Relaxed structures from a DFT study of Y on Ga's site at the coherent twin boundary on (111) in GaAs (F-43m); a rotation twin

They can include metastable forms, forms that only their symmetry keeps from distorting, and reference structures, such as a clean host or a free molecule. Many lattices were held, and may come from another functional. Learned potentials proposed many of the starting structures, and made any amorphous part.

A periodic cell with the fault and a point defect at one site (120 As, 119 Ga and 1 Y atoms), relaxed in r2SCAN:
240
Lattice="12.0318 -6.9465 0 0 13.8931 0 0 0 32.7749" pbc="T T T"
As 6.016 -3.474 2.433
As 10.027 -3.474 2.435
As 0 0 2.436
As 4.01 0 2.435
As 8.021 0 2.42
As 2.005 3.472 2.435
As 6.016 3.473 2.433
As 10.027 3.474 2.435
As 0 6.947 2.433
As 4.011 6.946 2.42
As 8.022 6.946 2.435
As 2.005 10.42 2.435
Ga 8.021 -4.631 3.25
Ga 6.02 -1.156 3.242
Ga 10.023 -1.155 3.242
Ga 8.021 2.311 3.241
Ga 2.009 5.791 3.242
Ga 6.012 5.791 3.242
Ga 0 9.261 3.25
Ga 4.011 9.257 3.242
Ga 2.005 -1.157 3.254
Ga 0 2.315 3.254
Ga 4.012 2.316 3.25
Ga 10.028 5.789 3.254
As 8.021 -4.631 5.703
As 2.009 -1.16 5.706
As 6.026 -1.155 5.692
As 10.019 -1.151 5.692
As 0 2.319 5.706
As 4.01 2.315 5.703
As 8.019 2.306 5.691
As 2.012 5.796 5.692
As 6.006 5.791 5.691
As 10.023 5.787 5.706
As 0 9.262 5.703
As 4.013 9.252 5.692
Ga 10.025 -5.788 6.528
Ga 4.028 -2.325 6.495
Ga 8.024 -2.316 6.526
Ga 2.007 1.159 6.528
Ga 6.014 1.156 6.526
Ga 10.026 1.161 6.526
Ga 4.008 4.63 6.526
Ga 8.004 4.621 6.495
Ga 0 4.651 6.495
Ga 2.006 8.107 6.526
Ga 6.018 8.102 6.526
Ga 0 11.576 6.528
As 10.026 -5.789 8.998
As 4.044 -2.336 8.951
As 8.027 -2.317 8.996
As 2.005 1.158 8.998
As 6.012 1.153 8.996
As 10.024 1.163 8.996
As 4.004 4.63 8.996
As 7.987 4.611 8.951
As -0.001 4.67 8.952
As 2.007 8.11 8.996
As 6.019 8.099 8.996
As -0.001 11.578 8.998
Ga 8.021 -4.632 9.821
Ga 2.05 -1.184 9.762
Ga 6.021 -1.162 9.817
Ga 10.025 -1.151 9.816
Ga 4.009 2.314 9.821
Ga 8.014 2.311 9.817
Ga -0.001 2.367 9.763
Ga 2.005 5.795 9.817
Ga 6.008 5.785 9.817
Ga 9.98 5.762 9.762
Ga -0.001 9.263 9.821
Ga 4.016 9.257 9.817
As 2.209 -1.276 12.188
As 0 2.551 12.188
As 9.82 5.67 12.187
As 8.026 -4.634 12.278
As 6.058 -1.172 12.274
As 10.017 -1.114 12.274
As 4.006 2.312 12.278
As 7.987 2.285 12.274
As 2.014 5.832 12.274
As 5.973 5.774 12.274
As 4.044 9.231 12.274
As 0 9.268 12.278
Ga 6.023 -3.478 13.102
Ga 10.001 -3.41 13.094
Ga 4.077 -0.01 13.094
Ga 8.021 -0.001 13.104
Ga 9.984 3.419 13.094
Ga 2.03 3.535 13.094
Ga 6.008 3.468 13.102
Ga 4.01 6.946 13.104
Ga 7.953 6.937 13.094
Y 12.03 6.946 13.112
Ga 0 6.956 13.101
Ga 2.047 10.366 13.094
As 6.017 -3.474 15.558
As 10.026 -3.473 15.558
As 4.011 0.001 15.559
As 8.021 0 15.562
As 2.006 3.473 15.559
As 6.014 3.472 15.559
As 10.027 3.473 15.558
As 0 6.948 15.558
As 4.01 6.946 15.562
As 8.021 6.947 15.558
As 2.005 10.419 15.558
As 0 0 15.829
Ga 4.011 -2.317 16.378
Ga 8.021 -2.316 16.381
Ga 6.015 1.157 16.381
Ga 10.026 1.158 16.381
Ga -0.001 4.633 16.378
Ga 4.01 4.63 16.381
Ga 8.019 4.63 16.378
Ga 2.005 8.105 16.381
Ga 6.016 8.104 16.381
Ga 9.994 -5.77 16.45
Ga 2.037 1.176 16.451
Ga 0 11.54 16.45
As 4.01 -2.315 18.835
As 8.017 -2.315 18.839
As 6.019 1.161 18.839
As 10.028 1.154 18.838
As 0 4.631 18.835
As 4.015 4.632 18.839
As 8.021 4.631 18.835
As 2.004 8.1 18.839
As 6.013 8.107 18.839
As 9.999 -5.773 18.89
As 2.033 1.174 18.89
As 0 11.546 18.89
Ga 7.999 -4.619 19.686
Ga 2.009 -1.16 19.663
Ga 6.014 -1.155 19.654
Ga 10.024 -1.161 19.654
Ga 0 2.32 19.663
Ga 4.032 2.328 19.687
Ga 8.024 2.315 19.654
Ga 2.007 5.786 19.655
Ga 6.017 5.792 19.654
Ga 10.022 5.786 19.663
Ga -0.001 9.236 19.686
Ga 4.007 9.262 19.654
As 8.01 -4.625 22.131
As 2.007 -1.159 22.115
As 6.015 -1.157 22.109
As 10.026 -1.159 22.109
As 0 2.318 22.115
As 4.021 2.322 22.131
As 8.022 2.316 22.109
As 2.005 5.787 22.109
As 6.016 5.79 22.109
As 10.024 5.788 22.115
As 0 9.25 22.131
As 4.009 9.262 22.109
Ga 6.007 -3.469 22.943
Ga 10.024 -3.472 22.936
Ga 0 0 22.933
Ga 4.012 0 22.936
Ga 8.021 0 22.932
Ga 2.006 3.475 22.936
Ga 6.024 3.478 22.943
Ga 10.025 3.471 22.936
Ga -0.001 6.936 22.943
Ga 4.01 6.946 22.932
Ga 8.018 6.947 22.936
Ga 2.005 10.417 22.936
As 6.012 -3.471 25.407
As 10.026 -3.473 25.403
As 0 0 25.4
As 4.011 0 25.403
As 8.021 0 25.4
As 2.005 3.473 25.403
As 6.02 3.475 25.407
As 10.026 3.473 25.402
As 0 6.942 25.407
As 4.011 6.946 25.4
As 8.021 6.946 25.402
As 2.005 10.419 25.403
Ga 8.02 -4.63 26.218
Ga 2.005 -1.158 26.219
Ga 6.016 -1.156 26.222
Ga 10.025 -1.159 26.222
Ga 0 2.315 26.22
Ga 4.012 2.316 26.218
Ga 8.023 2.315 26.222
Ga 2.007 5.788 26.222
Ga 6.016 5.791 26.222
Ga 10.027 5.789 26.219
Ga 0 9.261 26.218
Ga 4.009 9.261 26.222
As 8.022 -4.632 28.669
As 2.005 -1.158 28.671
As 6.016 -1.157 28.673
As 10.026 -1.158 28.673
As 0 2.315 28.671
As 4.01 2.315 28.669
As 8.022 2.315 28.673
As 2.006 5.788 28.673
As 6.016 5.789 28.673
As 10.027 5.789 28.671
As 0 9.263 28.669
As 4.01 9.261 28.673
Ga 10.027 -5.789 29.486
Ga 4.011 -2.315 29.487
Ga 8.021 -2.317 29.486
Ga 2.005 1.158 29.487
Ga 6.015 1.159 29.486
Ga 10.028 1.158 29.486
Ga 0 4.631 29.487
Ga 4.011 4.63 29.486
Ga 8.022 4.631 29.487
Ga 2.004 8.105 29.486
Ga 6.017 8.105 29.486
Ga 0 11.578 29.486
As 10.027 -5.789 31.94
As 4.011 -2.316 31.94
As 8.022 -2.318 31.938
As 2.005 1.157 31.94
As 6.014 1.158 31.938
As 10.028 1.159 31.938
As 0 4.631 31.94
As 4.01 4.629 31.938
As 8.021 4.631 31.94
As 2.004 8.105 31.938
As 6.018 8.105 31.938
As 0 11.578 31.94
Ga 8.022 0 32.746
Ga 4.011 6.947 32.746
Ga 6.016 -3.473 32.755
Ga 10.027 -3.474 32.756
Ga 0 0 32.757
Ga 4.01 0 32.757
Ga 2.005 3.473 32.757
Ga 6.016 3.473 32.755
Ga 10.027 3.474 32.756
Ga 0 6.947 32.755
Ga 8.022 6.946 32.756
Ga 2.005 10.42 32.756

A periodic cell with the fault and a point defect at one site (120 As, 119 Ga and 1 Y atoms), relaxed in r2SCAN:
240
Lattice="12.0318 -6.9465 0 0 13.8931 0 0 0 32.7749" pbc="T T T"
Y 12.03 6.945 0.003
As 6.012 -3.473 2.445
As 10.026 -3.476 2.444
As 4.009 0 2.444
As 8.021 0 2.448
As 2.005 3.471 2.444
As 6.018 3.474 2.445
As 10.027 3.473 2.444
As -0.001 6.942 2.445
As 4.01 6.946 2.448
As 8.022 6.946 2.444
As 2.003 10.419 2.444
As 0 13.892 2.718
Ga 8.018 -4.631 3.265
Ga 2.038 -1.177 3.336
Ga 6.015 -1.157 3.266
Ga 10.025 -1.16 3.266
Ga 4.013 2.316 3.265
Ga 8.023 2.315 3.266
Ga 0 2.352 3.336
Ga 2.006 5.787 3.266
Ga 6.017 5.789 3.266
Ga 9.994 5.77 3.337
Ga 0 9.258 3.265
Ga 4.009 9.261 3.266
As 8.021 -4.63 5.721
As 6.019 -1.16 5.722
As 10.029 -1.155 5.723
As 4.013 2.316 5.721
As 8.019 2.316 5.723
As 2.005 5.792 5.723
As 6.015 5.786 5.722
As 0.001 9.261 5.721
As 4.014 9.262 5.723
As 2.035 -1.174 5.774
As 0.001 2.348 5.774
As 9.999 5.773 5.774
Ga 8.026 -2.313 6.545
Ga 6.018 1.155 6.545
Ga 10.025 1.16 6.545
Ga 4.009 4.633 6.545
Ga 2.009 8.106 6.545
Ga 6.017 8.101 6.545
Ga 10.024 -5.786 6.553
Ga 4.034 -2.328 6.578
Ga 2.011 1.16 6.553
Ga 8.001 4.619 6.578
Ga 0.002 4.656 6.578
Ga 0.001 11.574 6.553
As 10.027 -5.786 9.02
As 4.022 -2.319 9.037
As 8.026 -2.314 9.014
As 2.009 1.16 9.02
As 6.017 1.157 9.014
As 10.027 1.161 9.014
As 0.002 4.643 9.038
As 4.01 4.632 9.014
As 8.014 4.627 9.037
As 2.008 8.108 9.014
As 6.019 8.104 9.014
As 0.002 11.577 9.02
Ga 8.021 -4.629 9.836
Ga 2.009 -1.158 9.836
Ga 6.024 -1.156 9.841
Ga 10.024 -1.152 9.841
Ga 0.002 2.318 9.836
Ga 4.014 2.317 9.836
Ga 8.02 2.311 9.841
Ga 2.011 5.795 9.841
Ga 6.011 5.791 9.841
Ga 10.026 5.789 9.836
Ga 0.002 9.262 9.836
Ga 4.015 9.257 9.841
As 8.022 -4.628 12.287
As 2.008 -1.155 12.288
As 6.022 -1.154 12.292
As 10.027 -1.154 12.292
As 0.003 2.318 12.287
As 4.015 2.319 12.288
As 8.024 2.315 12.292
As 2.011 5.793 12.292
As 6.016 5.793 12.292
As 10.029 5.791 12.288
As 0.003 9.263 12.288
As 4.013 9.261 12.292
Ga 6.018 -3.471 13.104
Ga 10.029 -3.471 13.102
Ga 0.002 0.002 13.104
Ga 4.013 0.003 13.102
Ga 8.024 0.002 13.112
Ga 2.008 3.475 13.102
Ga 6.019 3.476 13.104
Ga 10.029 3.475 13.102
Ga 0.003 6.948 13.104
Ga 4.013 6.949 13.112
Ga 8.023 6.949 13.102
Ga 2.007 10.422 13.102
As 6.018 -3.471 15.557
As 10.028 -3.472 15.555
As 0.002 0.002 15.557
As 4.013 0.002 15.556
As 8.023 0.002 15.562
As 2.007 3.475 15.555
As 6.019 3.476 15.557
As 10.029 3.476 15.556
As 0.002 6.948 15.556
As 4.013 6.949 15.562
As 8.023 6.949 15.556
As 2.007 10.422 15.556
Ga 10.028 -5.787 16.372
Ga 4.012 -2.313 16.372
Ga 8.023 -2.315 16.372
Ga 2.007 1.16 16.372
Ga 6.017 1.161 16.372
Ga 10.03 1.16 16.372
Ga 0.002 4.632 16.372
Ga 4.012 4.631 16.372
Ga 8.023 4.633 16.372
Ga 2.006 8.107 16.372
Ga 6.019 8.107 16.372
Ga 0.002 11.579 16.372
As 10.027 -5.788 18.826
As 4.01 -2.315 18.825
As 8.021 -2.316 18.824
As 2.006 1.158 18.826
As 6.015 1.16 18.824
As 10.028 1.159 18.824
As 0 4.631 18.825
As 4.011 4.63 18.824
As 8.022 4.632 18.826
As 2.004 8.105 18.824
As 6.017 8.106 18.824
As 0 11.578 18.826
Ga 8.021 -4.631 19.643
Ga 2.005 -1.157 19.642
Ga 6.016 -1.156 19.637
Ga 10.025 -1.158 19.637
Ga 0 2.315 19.642
Ga 4.011 2.316 19.643
Ga 8.022 2.315 19.637
Ga 2.007 5.789 19.637
Ga 6.015 5.791 19.637
Ga 10.027 5.79 19.642
Ga 0 9.263 19.643
Ga 4.009 9.261 19.637
As 8.019 -4.631 22.095
As 2.003 -1.158 22.094
As 6.015 -1.155 22.088
As 10.023 -1.16 22.088
As -0.001 2.314 22.094
As 4.011 2.315 22.094
As 8.023 2.313 22.088
As 2.007 5.786 22.088
As 6.015 5.791 22.088
As 10.027 5.789 22.094
As -0.001 9.26 22.094
As 4.007 9.259 22.088
Ga 10.026 -3.473 22.914
Ga 4.01 -0.002 22.914
Ga 8.02 -0.001 22.916
Ga 2.004 3.473 22.914
Ga 6.021 3.476 22.904
Ga 10.024 3.472 22.914
Ga -0.001 6.938 22.904
Ga 4.009 6.945 22.916
Ga 8.019 6.945 22.914
Ga 2.005 10.419 22.914
Ga 6.008 10.422 22.904
Ga -0.001 13.892 22.92
As 10.023 -3.476 25.38
As 4.009 0.001 25.38
As 8.02 -0.001 25.385
As 12.03 -0.02 25.367
As 2.006 3.471 25.38
As 6.031 3.481 25.367
As 10.027 3.471 25.38
As 4.009 6.945 25.385
As 8.02 6.947 25.38
As 2.002 10.417 25.38
As 5.999 10.427 25.366
As -0.001 13.892 25.389
Ga 6.012 -1.156 26.203
Ga 10.024 -1.163 26.203
Ga -0.001 2.316 26.205
Ga 4.029 2.326 26.172
Ga 8.025 2.315 26.203
Ga 2.005 5.783 26.203
Ga 6.018 5.791 26.203
Ga 10.024 5.787 26.205
Ga -0.001 9.239 26.172
Ga 4.005 9.261 26.203
Ga 8.001 9.272 26.172
Ga 2.006 12.733 26.205
As 4.041 2.333 28.612
As 12.03 2.275 28.613
As 7.986 9.28 28.612
As 12.03 -4.633 28.659
As 6.01 -1.155 28.658
As 10.023 -1.164 28.658
As 8.024 2.316 28.658
As 2.004 5.782 28.658
As 6.018 5.791 28.658
As 10.025 5.787 28.659
As 4.003 9.262 28.658
As 2.004 12.733 28.659
Ga 2.049 1.182 29.42
Ga 12.03 4.578 29.42
Ga 9.98 8.129 29.42
Ga 8.014 -2.313 29.475
Ga 12.03 -2.318 29.482
Ga 10.024 1.15 29.476
Ga 6.02 1.159 29.475
Ga 4.014 4.633 29.476
Ga 8.02 4.63 29.482
Ga 2.004 8.096 29.476
Ga 6.008 8.106 29.476
Ga 4.009 11.576 29.482
As 2.206 1.273 31.847
As 9.822 8.221 31.847
As -0.001 11.342 31.847
As 7.985 -2.287 31.935
As 12.03 -2.324 31.941
As 10.016 1.112 31.935
As 6.057 1.17 31.935
As 8.025 4.632 31.941
As 4.043 4.659 31.935
As 2.013 8.058 31.935
As 5.971 8.116 31.935
As 4.003 11.579 31.941
Ga 9.982 -3.421 32.754
Ga 4.076 0.009 32.754
Ga 8.019 -0.001 32.765
Ga 12.03 -0.01 32.762
Ga 10.001 3.409 32.754
Ga 2.047 3.524 32.754
Ga 6.022 3.476 32.762
Ga 4.009 6.945 32.765
Ga 7.953 6.956 32.753
Ga 2.028 10.355 32.754
Ga 6.006 10.422 32.762
